Relaxed structures from a DFT study of CF4 adsorbed on Si(100)-(2×1), with one NH2 and one H on each dimer, and every NH2 on the same side of the row

They can include metastable forms and reference structures, such as a clean host or a free molecule. Learned potentials proposed many of the starting structures, and made any amorphous part.

A slab (CF4H28N4Si56), relaxed in r2SCAN+rVV10 with the first 32 atoms held:
93
Lattice="10.8715 0 0 0 10.8715 0 0 0 28" pbc="T T F"
H 0.806 0.806 5.006
H 6.239 0.804 5
H 1.912 1.912 5.006
H 7.35 1.914 5
H 3.524 3.524 5.006
H 8.957 3.522 5
H 4.63 4.63 5.006
H 10.068 4.632 5
H 0.804 6.239 5
H 6.242 6.242 5.006
H 7.348 7.348 5.006
H 1.914 7.35 5
H 3.522 8.957 5
H 8.959 8.959 5.006
H 4.632 10.068 5
H 10.066 10.066 5.006
Si 0 0 5.928
Si 5.436 0 5.928
Si 2.718 2.718 5.928
Si 8.154 2.718 5.928
Si 0 5.436 5.928
Si 5.436 5.436 5.928
Si 2.718 8.154 5.928
Si 8.154 8.154 5.928
Si 4.077 1.359 7.287
Si 9.513 1.359 7.287
Si 1.359 4.077 7.287
Si 6.795 4.077 7.287
Si 4.077 6.795 7.287
Si 9.513 6.795 7.287
Si 1.359 9.513 7.287
Si 6.795 9.513 7.287
Si 8.133 0.023 8.644
Si 5.458 2.697 8.643
Si 10.849 2.74 8.644
Si 8.175 5.414 8.644
Si 2.695 5.462 8.643
Si 0.024 8.132 8.644
Si 5.411 8.177 8.644
Si 2.74 10.848 8.644
Si 1.359 1.356 9.92
Si 4.079 4.083 9.919
Si 6.791 6.795 9.92
Si 9.516 9.514 9.921
Si 6.795 1.359 10.079
Si 9.513 4.077 10.08
Si 1.361 6.798 10.084
Si 4.073 9.509 10.083
Si 2.721 2.719 11.228
Si 5.436 5.437 11.246
Si 8.155 8.152 11.232
Si 0.008 10.866 11.246
Si 8.16 2.711 11.477
Si 0.007 5.431 11.476
Si 2.724 8.146 11.493
Si 5.441 10.863 11.473
Si 9.604 1.296 12.729
Si 4.01 1.429 12.708
Si 1.453 4.015 12.722
Si 6.729 4.144 12.722
Si 4.168 6.73 12.75
Si 9.442 6.863 12.716
Si 6.886 9.449 12.723
Si 1.292 9.58 12.743
Si 2.214 0.523 13.93
Si 4.934 3.214 13.929
Si 7.651 5.94 13.935
Si 10.35 8.659 13.936
Si 0.521 2.244 13.964
Si 3.244 4.936 13.976
Si 5.97 7.673 13.975
Si 8.67 10.393 13.968
H 2.621 0.196 15.332
H 5.309 2.828 15.328
H 8.036 5.563 15.334
H 10.69 8.262 15.339
N 8.364 0.009 15.614
N 0.22 2.733 15.611
N 2.933 5.372 15.635
N 5.699 8.177 15.623
H 7.866 0.882 15.735
H 10.595 3.606 15.734
H 5.183 9.039 15.742
H 2.383 6.209 15.777
F 2.476 8.489 16.118
H 10.677 2.031 16.213
H 2.553 4.631 16.212
H 5.306 7.475 16.239
H 7.944 10.177 16.21
C 2.194 8.802 17.378
F 1.261 9.734 17.409
F 1.763 7.719 18.007
F 3.293 9.249 17.968

A slab (CF4H28N4Si56), relaxed in r2SCAN+rVV10 with the first 32 atoms held:
93
Lattice="10.8715 0 0 0 10.8715 0 0 0 28" pbc="T T F"
H 0.806 0.806 5.006
H 6.239 0.804 5
H 1.912 1.912 5.006
H 7.35 1.914 5
H 3.524 3.524 5.006
H 8.957 3.522 5
H 4.63 4.63 5.006
H 10.068 4.632 5
H 0.804 6.239 5
H 6.242 6.242 5.006
H 7.348 7.348 5.006
H 1.914 7.35 5
H 3.522 8.957 5
H 8.959 8.959 5.006
H 4.632 10.068 5
H 10.066 10.066 5.006
Si 0 0 5.928
Si 5.436 0 5.928
Si 2.718 2.718 5.928
Si 8.154 2.718 5.928
Si 0 5.436 5.928
Si 5.436 5.436 5.928
Si 2.718 8.154 5.928
Si 8.154 8.154 5.928
Si 4.077 1.359 7.287
Si 9.513 1.359 7.287
Si 1.359 4.077 7.287
Si 6.795 4.077 7.287
Si 4.077 6.795 7.287
Si 9.513 6.795 7.287
Si 1.359 9.513 7.287
Si 6.795 9.513 7.287
Si 8.133 0.023 8.644
Si 5.458 2.697 8.643
Si 10.849 2.74 8.644
Si 8.175 5.414 8.644
Si 2.695 5.461 8.643
Si 0.024 8.132 8.644
Si 5.412 8.177 8.644
Si 2.74 10.848 8.644
Si 1.358 1.356 9.92
Si 4.079 4.082 9.918
Si 6.792 6.795 9.92
Si 9.516 9.514 9.922
Si 6.795 1.359 10.08
Si 9.512 4.077 10.08
Si 1.36 6.798 10.083
Si 4.074 9.51 10.083
Si 2.721 2.718 11.229
Si 5.436 5.437 11.244
Si 8.155 8.152 11.233
Si 0.007 10.866 11.246
Si 8.16 2.711 11.479
Si 0.006 5.431 11.476
Si 2.724 8.146 11.491
Si 5.441 10.864 11.475
Si 9.604 1.296 12.73
Si 4.009 1.43 12.71
Si 1.452 4.014 12.72
Si 6.728 4.145 12.723
Si 4.168 6.73 12.746
Si 9.442 6.863 12.716
Si 6.886 9.449 12.725
Si 1.293 9.58 12.742
Si 2.213 0.522 13.932
Si 4.931 3.217 13.931
Si 7.65 5.941 13.935
Si 10.353 8.658 13.935
Si 0.522 2.244 13.965
Si 3.24 4.941 13.974
Si 5.967 7.673 13.974
Si 8.672 10.392 13.969
H 2.615 0.191 15.334
H 5.307 2.832 15.33
H 8.035 5.564 15.334
H 10.698 8.258 15.336
N 8.365 0.006 15.615
N 0.224 2.735 15.612
N 2.919 5.389 15.627
N 5.686 8.176 15.621
H 7.87 0.88 15.737
H 10.589 3.603 15.734
H 5.165 9.036 15.734
H 2.383 6.236 15.758
H 10.692 2.031 16.218
H 2.518 4.658 16.203
H 5.287 7.474 16.233
F 2.493 8.524 16.248
H 7.943 10.175 16.211
F 1.135 9.746 17.414
C 1.992 8.745 17.459
F 1.378 7.649 17.88
F 2.982 9.041 18.288
